Relaxed point defects in AlIn14As12Sb3 (I-4)

Each is one defect in a periodic cell, named by the atoms that it adds and removes. Nearby atoms may have rearranged, and its site needn't be the most stable one. Unless it was free, the lattice is the bulk crystal's, which may come from another functional.

One interstitial As atom (Al2As25In28Sb6, charge +1), relaxed in r2SCAN:
61
Lattice="-9.7434 0 0 0 -9.7434 0 0 0 18.503" pbc="T T T"
In -2.055 -3.845 0.068
As -6.945 -3.931 1.336
As -8.758 -8.051 1.386
As -0.942 -1.785 1.36
Sb -4.92 -9.721 1.483
As -2.971 -5.865 1.493
In -0.938 -6.99 2.801
In -5.056 -4.874 2.831
In -8.708 -2.67 2.83
In -2.765 -0.838 3.002
In -6.893 -8.722 3.178
As -3.938 -2.892 4.224
Sb -9.653 -4.848 4.338
As -1.897 -8.699 4.609
As -5.947 -6.683 4.597
As -7.732 -1.025 4.636
As -2.507 -4.775 4.85
In -3.842 -7.509 6.028
In -5.742 -2.128 6.1
In -9.724 -0.032 6.087
In -7.812 -5.847 6.328
In -2.001 -3.973 7.207
Sb -4.811 -9.698 7.619
As -8.828 -7.861 7.71
As -6.637 -3.984 7.808
As -0.846 -1.811 7.895
As -3.149 -6.063 8.202
In -6.859 -8.711 9.284
In -8.56 -2.85 9.256
In -0.982 -7.053 9.358
Al -4.963 -4.927 9.413
In -2.918 -1.016 9.399
As -3.968 -3.076 10.729
As -5.89 -6.741 10.787
Sb -9.723 -4.881 10.805
As -7.749 -0.925 10.827
As -1.947 -8.878 10.939
In -3.926 -7.712 12.256
In -5.849 -2.051 12.271
In -2.06 -3.896 12.392
In -9.713 -0.084 12.388
In -7.744 -5.915 12.47
As -8.787 -7.864 13.884
As -2.982 -5.869 13.867
As -6.8 -3.908 13.882
As -0.991 -1.99 13.877
Sb -4.86 -0.023 13.908
In -1.051 -6.953 15.306
In -8.743 -2.879 15.336
In -4.881 -4.871 15.41
In -6.919 -8.763 15.502
In -2.811 -1.025 15.524
As -5.831 -6.818 16.913
Sb -0.065 -4.911 16.922
As -3.929 -2.946 16.947
As -1.81 -8.836 17.008
As -7.95 -0.948 16.965
In -3.822 -7.736 18.342
In -5.952 -2.009 18.335
Al -9.734 -0.031 18.404
In -7.798 -6.027 18.475

One interstitial As atom (Al2As25In28Sb6, charge +3), relaxed in r2SCAN:
61
Lattice="-9.7434 0 0 0 -9.7434 0 0 0 18.503" pbc="T T T"
In -7.707 -5.961 0.033
As -8.797 -7.956 1.4
As -0.908 -1.798 1.438
As -2.95 -5.87 1.524
As -6.846 -3.92 1.49
Sb -4.876 -0.055 1.485
In -8.749 -2.818 2.943
In -0.84 -6.857 2.96
In -4.894 -4.693 3.042
In -7.015 -8.793 3.144
As -3.885 -7.783 3.126
In -2.774 -1.101 3.15
As -1.977 -8.701 4.638
As -5.833 -6.771 4.561
Sb -9.699 -4.831 4.641
As -7.838 -1.026 4.644
As -3.855 -2.937 4.669
In -5.878 -2.044 6.122
In -3.91 -7.656 6.333
In -2.014 -3.893 6.322
In -9.666 -0.07 6.285
In -7.762 -5.829 6.396
As -8.808 -7.813 7.744
As -6.643 -3.934 7.812
As -0.975 -1.951 7.756
Sb -4.908 -0.038 7.783
As -3.042 -5.743 7.874
In -1.062 -6.892 9.231
In -8.669 -2.852 9.184
Al -4.87 -4.853 9.31
In -6.902 -8.661 9.406
In -2.864 -1.07 9.403
As -5.802 -6.655 10.737
As -1.937 -8.801 10.809
Sb -9.735 -4.859 10.8
As -3.951 -3.066 10.752
As -7.812 -0.954 10.795
In -3.883 -7.698 12.224
In -5.879 -2.044 12.235
In -9.741 -0.008 12.326
In -7.696 -5.854 12.414
In -2.047 -3.876 12.409
As -8.747 -7.822 13.834
As -2.942 -5.868 13.874
As -6.803 -3.872 13.898
As -0.992 -1.927 13.851
Sb -4.87 -0.002 13.865
In -0.986 -6.922 15.289
In -8.762 -2.818 15.323
In -4.867 -4.874 15.365
In -6.912 -8.74 15.471
In -2.819 -0.987 15.482
As -5.828 -6.798 16.91
As -3.926 -2.934 16.932
As -1.764 -8.83 16.984
Sb -9.74 -4.896 16.951
As -7.967 -0.89 17.001
In -3.798 -7.751 18.244
In -6.037 -2.138 18.247
Al -0.012 -9.741 18.467
In -1.983 -3.736 18.498

One interstitial As atom (Al2As25In28Sb6, charge -1), loosely relaxed in r2SCAN:
61
Lattice="-9.7434 0 0 0 -9.7434 0 0 0 18.503" pbc="T T T"
In -3.98 -7.693 0.121
In -7.768 -5.987 0.144
In -2.034 -3.853 0.12
Al -9.735 -9.728 0.271
As -0.91 -1.885 1.541
As -6.813 -3.942 1.563
Sb -4.916 -0.088 1.636
As -8.647 -7.971 1.691
As -3.01 -5.745 1.692
In -0.972 -6.895 2.97
In -8.706 -2.848 3.03
In -4.895 -4.761 3.189
In -2.788 -0.991 3.182
In -6.791 -8.713 3.359
As -1.897 -8.728 4.655
As -5.79 -6.72 4.735
Sb -9.719 -4.875 4.677
As -3.872 -2.875 4.708
As -7.802 -1.002 4.708
In -9.737 -9.739 6.186
In -3.802 -7.654 6.153
In -5.865 -2.018 6.181
In -7.695 -5.863 6.338
In -2.016 -3.852 6.3
As -8.802 -7.812 7.737
As -0.955 -1.906 7.738
Sb -4.87 -9.681 7.753
As -3.012 -5.76 7.832
As -6.666 -3.933 7.824
In -1.047 -6.897 9.209
Al -4.839 -4.84 9.236
In -8.689 -2.839 9.164
In -6.907 -8.651 9.369
In -2.86 -1.024 9.353
As -5.754 -6.639 10.659
As -3.978 -3.022 10.689
As -1.929 -8.79 10.835
Sb -9.692 -4.882 10.783
As -7.826 -0.942 10.777
In -3.91 -7.707 12.221
In -5.897 -2.02 12.229
In -2.045 -3.849 12.288
In -7.555 -5.772 12.37
In -9.721 -0.001 12.372
As -8.651 -7.715 13.719
As -3.089 -5.745 13.778
As -1.033 -1.974 13.796
Sb -5.02 -9.69 13.871
As -6.833 -3.795 13.951
In -1.068 -6.841 14.989
In -8.869 -2.842 15.442
In -2.989 -1.064 15.402
In -4.928 -4.835 15.476
In -7.061 -8.719 15.583
As -1.097 -9.214 16.076
As -5.857 -6.808 16.991
Sb -0.087 -5.012 16.958
As -3.938 -2.928 17.015
As -8.031 -0.914 17.131
As -1.474 -7.939 18.118
In -5.999 -2.027 18.419

One interstitial As atom (Al2As25In28Sb6, charge -3), loosely relaxed in r2SCAN:
61
Lattice="-9.7434 0 0 0 -9.7434 0 0 0 18.503" pbc="T T T"
In -2.102 -3.936 0.082
In -7.801 -6.173 0.326
As -9.012 -8.547 0.97
As -1.024 -1.97 1.424
As -6.74 -3.762 1.459
Sb -4.887 -9.617 1.579
As -2.896 -5.9 1.594
In -0.715 -7.094 2.732
In -7.145 -8.681 3.016
As -7.968 -6.219 2.966
In -8.752 -2.857 3.002
In -4.915 -4.866 3.124
In -2.821 -0.963 3.154
As -1.805 -8.704 4.604
As -7.816 -0.939 4.633
As -3.858 -2.895 4.658
As -5.635 -6.811 4.789
Sb -0.189 -4.751 4.79
In -5.83 -1.929 6.088
In -9.69 -9.678 6.179
In -3.591 -7.467 6.181
In -7.657 -5.727 6.178
In -2.044 -3.634 6.455
Sb -4.756 -9.612 7.687
As -8.745 -7.706 7.695
As -6.614 -3.845 7.814
As -0.926 -1.739 7.87
As -2.952 -5.635 7.977
In -0.971 -6.851 9.217
In -8.642 -2.808 9.153
In -6.844 -8.635 9.274
Al -4.861 -4.803 9.291
In -2.878 -0.961 9.438
As -5.78 -6.646 10.709
Sb -9.69 -4.82 10.822
As -3.944 -3.022 10.761
As -7.801 -0.892 10.768
As -1.916 -8.709 10.87
In -5.914 -2.033 12.212
In -3.88 -7.637 12.268
In -7.675 -5.906 12.397
In -2.056 -3.888 12.404
In -9.736 -0.019 12.352
Sb -4.968 -9.714 13.827
As -8.762 -7.825 13.868
As -6.759 -3.937 13.85
As -0.984 -1.969 13.853
As -2.96 -5.835 13.954
In -8.742 -3.005 15.296
In -1.007 -6.96 15.386
In -2.948 -1.082 15.388
In -4.919 -4.892 15.504
In -6.974 -8.759 15.579
As -1.954 -8.942 16.872
As -7.972 -1.083 16.876
As -5.874 -6.833 17.032
Sb -9.714 -4.968 17.046
As -3.966 -2.927 16.961
Al -0.244 -0.418 18.166
In -3.775 -7.716 18.409
In -5.928 -1.853 18.439

One interstitial As atom (Al2As25In28Sb6, charge +2, atomic moments summing to 0.5 μB), loosely relaxed in r2SCAN:
61
Lattice="-9.7434 0 0 0 -9.7434 0 0 0 18.503" pbc="T T T"
In -7.729 -5.951 0.023
In -2.019 -3.821 0.04
As -8.852 -7.929 1.399
As -0.889 -1.817 1.391
Sb -4.902 -0.086 1.395
As -2.941 -5.823 1.507
As -6.835 -3.954 1.512
In -8.747 -2.827 2.932
In -0.966 -6.874 2.951
In -4.855 -4.798 3.028
In -7.056 -8.779 3.112
In -2.735 -1.112 3.114
As -4.116 -8.209 3.433
As -5.888 -6.733 4.612
Sb -9.715 -4.855 4.614
As -3.852 -2.948 4.613
As -7.826 -1.024 4.629
As -1.895 -8.722 4.678
In -5.843 -2.031 6.077
In -2.002 -3.862 6.277
In -9.657 -0.073 6.278
In -3.885 -7.626 6.352
In -7.783 -5.819 6.395
As -8.808 -7.809 7.75
As -6.635 -3.91 7.789
As -0.953 -1.954 7.758
Sb -4.897 -0.026 7.767
As -3.02 -5.699 7.871
In -1.053 -6.877 9.227
In -8.649 -2.843 9.182
Al -4.871 -4.832 9.293
In -6.891 -8.652 9.396
In -2.851 -1.059 9.383
As -5.793 -6.638 10.724
As -3.942 -3.05 10.742
As -1.936 -8.785 10.801
Sb -9.718 -4.848 10.805
As -7.805 -0.937 10.798
In -3.875 -7.676 12.221
In -5.865 -2.025 12.232
In -9.737 -9.729 12.326
In -7.681 -5.848 12.422
In -2.041 -3.861 12.409
As -8.738 -7.811 13.845
As -0.997 -1.901 13.845
Sb -4.864 -9.724 13.859
As -2.936 -5.853 13.876
As -6.785 -3.856 13.889
In -0.978 -6.902 15.309
In -8.754 -2.799 15.304
In -4.859 -4.857 15.384
In -6.895 -8.722 15.486
In -2.825 -0.965 15.493
As -5.814 -6.786 16.926
Sb -9.734 -4.85 16.931
As -3.901 -2.921 16.928
As -1.777 -8.805 16.995
As -7.951 -0.89 16.992
In -6.042 -2.196 18.246
In -3.788 -7.711 18.317
Al -0.006 -9.738 18.45

One interstitial Sb atom (Al2As24In28Sb7, charge +1), loosely relaxed in r2SCAN:
61
Lattice="-9.7434 0 0 0 -9.7434 0 0 0 18.503" pbc="T T T"
In -2.089 -3.784 0.146
As -6.371 -7.744 0.816
Sb -8.962 -7.94 1.451
As -2.962 -5.829 1.542
As -6.861 -3.791 1.531
As -1.001 -1.806 1.498
Sb -4.804 -0.09 1.573
In -5.021 -5.019 2.979
In -8.806 -2.787 2.987
In -1.134 -6.782 3.198
In -2.804 -1.038 3.322
In -6.903 -8.835 3.44
As -3.95 -3.069 4.568
As -1.959 -8.744 4.745
As -5.885 -6.789 4.735
Sb -9.74 -4.784 4.732
As -7.89 -1.081 4.773
In -5.852 -2.121 6.126
In -3.904 -7.687 6.212
In -0.043 -9.736 6.272
In -2.121 -3.856 6.304
In -7.729 -5.861 6.371
Sb -4.914 -0.038 7.74
As -8.832 -7.8 7.77
As -3.094 -5.772 7.837
As -6.697 -3.947 7.849
As -1.018 -1.94 7.753
In -1.105 -6.874 9.193
In -8.727 -2.852 9.163
Al -4.902 -4.877 9.286
In -6.921 -8.693 9.357
In -2.906 -1.076 9.38
As -5.824 -6.689 10.709
As -3.983 -3.085 10.74
As -1.988 -8.784 10.784
Sb -0.02 -4.87 10.801
As -7.853 -0.961 10.783
In -3.923 -7.71 12.217
In -5.918 -2.062 12.211
In -0.046 -9.732 12.281
In -7.704 -5.87 12.382
In -2.082 -3.895 12.394
As -8.761 -7.829 13.813
As -1.039 -1.908 13.794
As -3.001 -5.881 13.876
As -6.813 -3.903 13.889
Sb -4.937 -0.01 13.85
In -1.012 -6.943 15.248
In -8.779 -2.782 15.243
In -4.857 -4.808 15.422
In -2.896 -1.04 15.437
In -6.966 -8.747 15.502
Sb -0.205 -4.77 16.816
As -1.768 -8.895 16.89
As -5.843 -6.821 16.942
As -3.946 -2.907 16.986
As -7.963 -0.954 16.983
In -3.603 -7.772 18.365
In -7.893 -5.561 18.43
In -5.966 -1.965 18.378
Al -0.088 -0.165 18.386

One interstitial Sb atom (Al2As24In28Sb7, charge +3), relaxed in r2SCAN:
61
Lattice="-9.7434 0 0 0 -9.7434 0 0 0 18.503" pbc="T T T"
As -9.026 -7.842 1.312
As -0.723 -1.9 1.321
As -2.938 -5.765 1.508
As -6.801 -3.979 1.513
Sb -4.869 0 1.491
In -7.161 -8.623 2.881
In -2.591 -1.125 2.891
In -1.09 -6.857 2.982
In -4.867 -4.873 3.027
In -8.653 -2.886 2.982
Sb -4.875 -9.727 4.627
As -2.011 -8.769 4.637
As -5.803 -6.867 4.614
Sb 0.001 -4.872 4.644
As -3.946 -2.882 4.617
As -7.733 -0.97 4.635
In -0.001 0 6.187
In -7.729 -5.981 6.275
In -2.017 -3.759 6.271
In -3.748 -7.438 6.375
In -5.991 -2.295 6.369
As -8.839 -7.835 7.731
As -0.908 -1.908 7.732
Sb -4.873 -9.737 7.763
As -2.964 -5.583 7.949
As -6.776 -4.154 7.943
In -1.017 -6.879 9.256
In -8.734 -2.875 9.254
In -6.95 -8.654 9.384
Al -4.874 -4.874 9.373
In -2.803 -1.091 9.383
As -1.954 -8.785 10.795
As -5.8 -6.7 10.752
As -3.947 -3.052 10.751
As -7.797 -0.961 10.788
Sb -0.001 -4.879 10.883
In -5.87 -2.038 12.245
In -3.882 -7.71 12.255
In -0.001 0 12.309
In -7.677 -5.882 12.461
In -2.071 -3.876 12.456
As -0.997 -1.901 13.846
As -8.745 -7.853 13.856
As -2.973 -5.87 13.904
As -6.772 -3.879 13.897
Sb -4.876 -0.004 13.874
In -1.005 -6.95 15.295
In -8.739 -2.794 15.288
In -4.872 -4.868 15.437
In -6.9 -8.753 15.507
In -2.841 -0.993 15.491
Sb -0.001 -4.871 16.86
As -1.827 -8.826 17.003
As -5.823 -6.821 16.96
As -3.921 -2.913 16.959
As -7.919 -0.925 17.009
In -3.777 -7.666 18.373
In -5.968 -2.077 18.379
Al -0.004 -0.002 18.382
In -7.749 -5.9 18.481
In -1.997 -3.836 18.48

One interstitial Sb atom (Al2As24In28Sb7, charge -1), loosely relaxed in r2SCAN:
61
Lattice="-9.7434 0 0 0 -9.7434 0 0 0 18.503" pbc="T T T"
In -2.125 -3.919 0.1
As -9.614 -7.26 0.518
As -0.972 -1.927 1.375
Sb -4.764 -0.055 1.55
As -3.044 -5.889 1.58
As -6.804 -3.888 1.582
Sb -8.964 -9.05 2.479
In -1.014 -6.838 3.019
In -8.741 -2.74 2.972
In -4.874 -4.825 3.116
In -2.707 -1.004 3.175
In -6.476 -8.762 3.457
Sb -9.693 -4.832 4.641
As -1.962 -8.714 4.73
As -3.818 -2.944 4.65
As -5.73 -6.682 4.806
As -7.657 -1.103 4.8
In -9.705 -0.038 6.139
In -5.784 -2.209 6.24
In -3.843 -7.761 6.279
In -7.726 -5.91 6.33
In -2.026 -3.933 6.304
As -8.814 -7.854 7.741
As -0.958 -1.956 7.714
Sb -4.925 -0.063 7.823
As -3.057 -5.802 7.879
As -6.68 -4.043 7.896
In -1.059 -6.911 9.198
In -8.702 -2.869 9.168
Al -4.869 -4.923 9.33
In -6.933 -8.693 9.401
In -2.85 -1.109 9.364
As -3.957 -3.102 10.747
As -1.955 -8.815 10.793
As -5.81 -6.71 10.774
Sb -9.733 -4.897 10.807
As -7.867 -0.976 10.808
In -5.914 -2.08 12.205
In -3.881 -7.741 12.252
In -0.043 -0.002 12.343
In -7.709 -5.889 12.447
In -2.053 -3.919 12.405
As -1.079 -1.914 13.821
Sb -4.962 -0.03 13.847
As -8.783 -7.84 13.878
As -2.952 -5.895 13.891
As -6.837 -3.88 13.903
In -8.821 -2.76 15.288
In -1.014 -6.942 15.39
In -4.891 -4.896 15.386
In -6.957 -8.755 15.547
In -2.969 -1.082 15.479
As -1.878 -8.953 16.929
As -5.756 -6.846 16.926
Sb -0.038 -4.788 16.897
As -4.003 -2.995 16.967
As -7.963 -0.934 17.038
Al -0.036 -9.741 18.448
In -3.762 -7.796 18.395
In -5.973 -2.004 18.442
In -7.594 -5.788 18.468

One interstitial Sb atom (Al2As24In28Sb7, charge -3), loosely relaxed in r2SCAN:
61
Lattice="-9.7434 0 0 0 -9.7434 0 0 0 18.503" pbc="T T T"
Al -0.082 -9.585 0.009
In -7.921 -5.898 0.214
As -7.73 -8.503 0.756
Sb -0.758 -7.07 1.173
As -3.098 -5.708 1.286
As -0.886 -1.794 1.38
As -6.772 -3.893 1.517
Sb -5 -9.657 1.715
In -8.747 -2.866 2.918
In -2.77 -0.927 3.022
In -4.817 -4.856 3.089
In -7.437 -8.534 3.403
In -0.191 -7.353 3.814
As -5.813 -6.757 4.628
As -3.825 -2.896 4.577
As -7.852 -1.107 4.688
Sb -0.015 -4.739 4.764
As -1.984 -8.931 4.87
In -5.844 -2.08 6.044
In -3.905 -7.686 6.153
In -7.646 -5.781 6.271
In -2.1 -3.829 6.333
In -0.005 -0.168 6.274
As -8.788 -7.807 7.65
Sb -4.926 -0.018 7.727
As -3.081 -5.792 7.826
As -6.607 -3.92 7.833
As -0.978 -2.002 7.873
In -1.046 -6.908 9.108
In -8.647 -2.914 9.192
In -6.94 -8.672 9.314
Al -4.865 -4.878 9.281
In -2.91 -1.044 9.368
As -5.826 -6.682 10.693
As -3.963 -3.074 10.717
As -1.975 -8.758 10.76
Sb -9.726 -4.934 10.781
As -7.857 -0.944 10.758
In -3.909 -7.677 12.213
In -5.908 -2.032 12.178
In -0.053 -9.736 12.287
In -7.705 -5.929 12.422
In -2.047 -3.893 12.352
Sb -4.97 -9.712 13.805
As -2.941 -5.854 13.847
As -6.767 -3.909 13.793
As -1.028 -1.931 13.762
As -8.806 -7.857 13.852
In -8.73 -2.838 15.191
In -1.049 -6.95 15.373
In -4.863 -4.888 15.391
In -2.896 -0.98 15.375
In -6.988 -8.761 15.565
Sb -0.023 -4.796 16.838
As -4.043 -2.833 16.843
As -5.974 -6.716 16.879
As -8.069 -0.992 16.938
As -1.948 -8.874 16.955
In -4.025 -7.753 18.344
In -2.106 -3.7 18.415
In -5.987 -1.876 18.416

One interstitial Sb atom (Al2As24In28Sb7, charge +2, atomic moments summing to 0.5 μB), loosely relaxed in r2SCAN:
61
Lattice="-9.7434 0 0 0 -9.7434 0 0 0 18.503" pbc="T T T"
In -2.103 -3.769 0.156
As -6.211 -7.418 1.043
Sb -8.842 -7.951 1.451
As -2.967 -5.844 1.53
As -6.858 -3.804 1.524
As -0.997 -1.786 1.498
Sb -4.883 -0.018 1.541
In -4.984 -4.954 3.022
In -8.814 -2.81 2.985
In -1.107 -6.784 3.161
In -2.82 -0.987 3.281
In -6.919 -8.899 3.528
As -3.946 -3.009 4.566
As -1.952 -8.726 4.718
As -5.882 -6.785 4.715
Sb -0.01 -4.796 4.724
As -7.914 -1.139 4.812
In -3.899 -7.684 6.201
In -5.853 -2.127 6.163
In -2.118 -3.844 6.304
In -0.072 0.001 6.278
In -7.741 -5.876 6.362
Sb -4.902 -0.034 7.741
As -8.837 -7.813 7.761
As -3.1 -5.764 7.822
As -6.707 -3.97 7.848
As -1.019 -1.946 7.768
In -1.111 -6.877 9.177
In -8.728 -2.865 9.177
In -6.925 -8.706 9.349
Al -4.907 -4.886 9.284
In -2.905 -1.082 9.396
As -5.83 -6.702 10.697
As -3.997 -3.091 10.74
As -1.982 -8.78 10.784
Sb -0.032 -4.887 10.804
As -7.842 -0.973 10.787
In -3.936 -7.722 12.203
In -5.915 -2.065 12.231
In -0.036 -9.733 12.272
In -7.702 -5.883 12.369
In -2.105 -3.916 12.387
As -8.739 -7.839 13.816
As -1.054 -1.917 13.763
As -3.031 -5.898 13.882
As -6.804 -3.932 13.895
Sb -4.932 -0.004 13.87
In -1.021 -6.969 15.203
In -8.797 -2.816 15.184
In -2.887 -1.061 15.429
In -6.972 -8.775 15.525
In -4.861 -4.815 15.454
Sb -0.285 -4.766 16.766
As -1.712 -8.923 16.871
As -7.988 -1.007 16.942
As -5.848 -6.854 17.027
As -3.957 -2.895 17.007
In -3.535 -7.791 18.309
In -7.967 -5.512 18.358
In -6.005 -1.962 18.358
Al -0.038 -0.177 18.381

One interstitial Sb atom (Al2As24In28Sb7, charge -2, atomic moments summing to 0.5 μB), loosely relaxed in r2SCAN:
61
Lattice="-9.7434 0 0 0 -9.7434 0 0 0 18.503" pbc="T T T"
Al -0.133 -9.605 0.011
In -7.876 -5.871 0.153
As -7.763 -8.501 0.746
Sb -0.732 -7.064 1.094
As -3.088 -5.709 1.353
As -0.925 -1.793 1.4
As -6.801 -3.877 1.52
Sb -4.932 -9.672 1.676
In -8.776 -2.857 2.923
In -4.87 -4.858 3.082
In -2.771 -0.956 3.096
In -7.181 -8.65 3.338
In -0.146 -7.387 3.7
As -3.847 -2.927 4.591
As -5.826 -6.755 4.667
As -7.866 -1.093 4.7
Sb -9.715 -4.796 4.754
As -1.933 -8.908 4.863
In -5.848 -2.074 6.064
In -3.878 -7.682 6.155
In -7.645 -5.794 6.332
In -2.089 -3.873 6.308
In -9.741 -0.151 6.317
As -8.787 -7.81 7.685
Sb -4.905 -0.016 7.719
As -3.078 -5.794 7.832
As -6.612 -3.91 7.846
As -0.974 -2.031 7.843
In -1.053 -6.906 9.133
In -8.655 -2.909 9.203
In -6.914 -8.673 9.325
Al -4.865 -4.874 9.287
In -2.895 -1.068 9.358
As -5.823 -6.677 10.701
As -3.964 -3.073 10.721
As -1.984 -8.771 10.756
Sb -9.734 -4.926 10.792
As -7.859 -0.936 10.756
In -3.907 -7.676 12.216
In -5.916 -2.031 12.17
In -0.056 -9.724 12.284
In -7.709 -5.921 12.423
In -2.053 -3.889 12.362
Sb -4.988 -9.709 13.799
As -6.792 -3.889 13.796
As -1.047 -1.912 13.76
As -8.822 -7.842 13.852
As -2.954 -5.847 13.856
In -8.758 -2.813 15.186
In -1.06 -6.938 15.375
In -4.883 -4.857 15.373
In -2.924 -0.981 15.368
In -7.003 -8.756 15.547
Sb -0.042 -4.778 16.845
As -1.98 -8.873 16.946
As -5.966 -6.711 16.858
As -4.054 -2.829 16.859
As -8.092 -0.968 16.953
In -4.014 -7.692 18.338
In -2.133 -3.711 18.438
In -6.016 -1.882 18.406

One interstitial In atom (Al2As24In29Sb6, charge +3), relaxed in r2SCAN:
61
Lattice="-9.7434 0 0 0 -9.7434 0 0 0 18.503" pbc="T T T"
In -7.711 -5.946 0.034
As -8.784 -7.958 1.392
As -2.899 -5.842 1.489
As -6.846 -3.907 1.486
As -0.897 -1.785 1.455
Sb -4.883 -0.089 1.477
In -0.812 -6.873 2.966
In -4.899 -4.69 3.036
In -8.745 -2.819 2.963
In -7.024 -8.791 3.149
In -3.902 -7.755 3.109
In -2.767 -1.101 3.171
As -5.909 -6.743 4.592
Sb -9.703 -4.841 4.649
As -1.913 -8.727 4.664
As -3.856 -2.948 4.681
As -7.832 -1.017 4.655
In -5.877 -2.049 6.125
In -3.914 -7.664 6.313
In -2.012 -3.89 6.323
In -9.659 -0.056 6.294
In -7.773 -5.817 6.428
As -8.804 -7.812 7.767
As -6.651 -3.921 7.827
As -0.96 -1.949 7.754
Sb -4.902 -0.038 7.778
As -3.048 -5.749 7.859
In -1.074 -6.898 9.227
In -8.671 -2.842 9.205
Al -4.87 -4.854 9.301
In -6.892 -8.661 9.409
In -2.856 -1.074 9.396
As -5.794 -6.653 10.733
As -3.949 -3.069 10.743
As -1.938 -8.805 10.813
Sb -9.74 -4.864 10.797
As -7.805 -0.947 10.809
In -3.882 -7.7 12.22
In -5.874 -2.049 12.233
In -9.741 -0.005 12.333
In -7.696 -5.861 12.405
In -2.05 -3.878 12.402
As -8.746 -7.817 13.838
As -1.003 -1.927 13.843
As -2.946 -5.867 13.873
As -6.801 -3.881 13.891
Sb -4.875 0 13.863
In -0.998 -6.928 15.287
In -8.773 -2.835 15.302
In -4.871 -4.887 15.367
In -6.915 -8.741 15.472
In -2.83 -0.989 15.473
As -5.832 -6.804 16.921
Sb -0.001 -4.9 16.944
As -3.931 -2.934 16.926
As -1.762 -8.842 16.983
As -7.985 -0.9 16.978
In -3.788 -7.754 18.235
In -6.055 -2.143 18.214
In -1.975 -3.699 18.491
Al -0.007 -0.004 18.466

One interstitial In atom (Al2As24In29Sb6, charge +1), relaxed in r2SCAN:
61
Lattice="-9.7434 0 0 0 -9.7434 0 0 0 18.503" pbc="T T T"
In -7.733 -5.891 0.026
In -2.015 -3.851 0.026
As -8.975 -7.864 1.326
As -0.774 -1.883 1.332
As -2.952 -5.805 1.525
As -6.79 -3.94 1.526
Sb -4.872 0 1.467
In -7.101 -8.645 2.949
In -1.053 -6.893 2.983
In -8.692 -2.855 2.983
In -2.65 -1.103 2.953
In -4.873 -4.876 3.078
In -4.873 -9.737 4.633
As -1.964 -8.764 4.628
As -5.851 -6.805 4.621
Sb -0.001 -4.873 4.626
As -3.898 -2.944 4.619
As -7.779 -0.982 4.626
In -9.742 0.001 6.144
In -3.789 -7.489 6.298
In -7.733 -5.938 6.278
In -2.013 -3.803 6.274
In -5.952 -2.25 6.296
As -8.812 -7.844 7.727
As -0.931 -1.899 7.725
Sb -4.871 -9.741 7.787
As -2.984 -5.635 7.926
As -6.755 -4.105 7.924
In -1.016 -6.891 9.218
In -8.731 -2.86 9.217
In -6.913 -8.663 9.384
Al -4.871 -4.871 9.35
In -2.831 -1.082 9.384
As -1.935 -8.787 10.799
As -5.795 -6.684 10.757
Sb -0.002 -4.875 10.85
As -3.953 -3.061 10.76
As -7.814 -0.958 10.793
In -3.87 -7.71 12.243
In -5.882 -2.031 12.239
In -0.001 0.001 12.323
In -7.682 -5.86 12.44
In -2.066 -3.889 12.437
As -1.005 -1.912 13.845
As -8.738 -7.836 13.851
As -2.959 -5.877 13.904
As -6.786 -3.869 13.902
Sb -4.874 -0.001 13.878
In -0.986 -6.941 15.312
In -8.759 -2.803 15.308
In -4.872 -4.869 15.424
In -6.903 -8.737 15.516
In -2.842 -1.006 15.506
Sb -0.001 -4.87 16.9
As -1.817 -8.826 16.994
As -5.823 -6.801 16.958
As -3.921 -2.936 16.957
As -7.93 -0.92 16.997
In -3.788 -7.699 18.373
In -5.958 -2.044 18.374
Al -0.004 -0.002 18.401

One interstitial In atom (Al2As24In29Sb6, charge +2, atomic moments summing to 0.6 μB), relaxed in r2SCAN:
61
Lattice="-9.7434 0 0 0 -9.7434 0 0 0 18.503" pbc="T T T"
In -7.733 -5.902 0.014
In -2.018 -3.842 0.015
As -8.971 -7.868 1.339
As -0.778 -1.881 1.342
As -2.948 -5.794 1.522
As -6.798 -3.951 1.52
Sb -4.872 0.001 1.51
In -7.119 -8.641 2.969
In -1.06 -6.883 2.977
In -8.685 -2.862 2.978
In -2.627 -1.102 2.971
In -4.874 -4.872 3.053
In -4.874 -9.74 4.632
As -1.959 -8.763 4.633
As -5.846 -6.816 4.614
Sb 0 -4.872 4.627
As -3.902 -2.927 4.611
As -7.78 -0.983 4.635
In -9.742 -0.001 6.17
In -3.775 -7.482 6.277
In -7.734 -5.941 6.277
In -2.016 -3.806 6.271
In -5.968 -2.262 6.282
As -8.821 -7.834 7.725
As -0.923 -1.916 7.719
Sb -4.87 -0.002 7.746
As -2.988 -5.646 7.916
As -6.755 -4.101 7.915
In -1.021 -6.891 9.231
In -8.724 -2.853 9.227
Al -4.873 -4.873 9.347
In -6.924 -8.658 9.368
In -2.813 -1.086 9.369
As -5.798 -6.688 10.746
As -3.946 -3.054 10.743
As -1.946 -8.792 10.796
As -7.797 -0.953 10.792
Sb -0.001 -4.869 10.851
In -3.877 -7.705 12.245
In -5.87 -2.039 12.244
In -9.741 -0.001 12.318
In -7.684 -5.865 12.442
In -2.065 -3.877 12.442
As -8.748 -7.836 13.854
As -2.966 -5.867 13.902
As -6.782 -3.875 13.902
As -0.997 -1.907 13.852
Sb -4.872 0 13.877
In -1 -6.939 15.311
In -8.748 -2.803 15.312
In -4.875 -4.871 15.434
In -6.908 -8.744 15.507
In -2.839 -1 15.504
Sb -0.002 -4.871 16.9
As -1.821 -8.825 17.01
As -5.82 -6.818 16.962
As -3.927 -2.923 16.962
As -7.926 -0.919 17.011
In -3.786 -7.691 18.385
In -5.962 -2.053 18.387
Al -0.003 -0.003 18.406
